Relaxed surfaces of Cu2CdSiSe4 (I-42m)

Miller indices refer to the conventional cell with roughly a = 5.8 Å, c = 10.7 Å. A slab's termination, or an adsorbate's site, needn't be the most stable one. Unless it was free, the lattice is the bulk crystal's, which may come from another functional.

A (001) slab (3 Cd, 6 Cu, 12 Se and 3 Si atoms), relaxed in r2SCAN+rVV10:
24
Lattice="5.7116 0 0 0 5.7116 0 0 0 30.6193" pbc="T T F"
Cu 0 2.856 8.34
Se 1.754 1.462 8.412
Se 3.957 4.25 8.412
Cd 0 0 9.84
Si 2.856 2.856 9.885
Se 4.146 1.589 11.321
Se 1.566 4.122 11.321
Cu 2.856 0 12.582
Cu 0 2.856 12.618
Se 1.28 1.271 13.883
Se 4.431 4.441 13.883
Si 0 0 15.31
Cd 2.856 2.856 15.31
Se 4.431 1.271 16.736
Se 1.28 4.441 16.736
Cu 2.856 0 18.038
Cu 0 2.856 18.001
Se 1.566 1.589 19.298
Se 4.146 4.122 19.298
Si 2.856 2.856 20.734
Cd 0 0 20.78
Se 3.957 1.462 22.208
Se 1.754 4.25 22.208
Cu 0 2.856 22.28

A (001) slab (3 Cd, 6 Cu, 12 Se and 3 Si atoms), relaxed in r2SCAN+rVV10 with the first 8 atoms held:
24
Lattice="5.7116 0 0 0 5.7116 0 0 0 29.3387" pbc="T T F"
Cu 2.856 0 12.603
Cu 0 2.856 12.603
Se 1.58 1.58 13.884
Se 4.131 4.131 13.884
Cd 0 0 15.31
Si 2.856 2.856 15.31
Se 4.131 1.58 16.736
Se 1.58 4.131 16.736
Cu 2.856 0 7.43
Cu 0 2.856 7.43
Se 1.332 1.332 8.293
Se 4.379 4.379 8.293
Si 0 0 9.861
Cd 2.856 2.856 9.885
Se 4.425 1.287 11.285
Se 1.287 4.425 11.285
Cu 2.856 0 18.081
Cu 0 2.856 18.081
Se 1.287 1.287 19.3
Se 4.425 4.425 19.3
Si 0 0 20.782
Cd 2.856 2.856 20.889
Se 4.471 1.241 22.167
Se 1.241 4.471 22.167
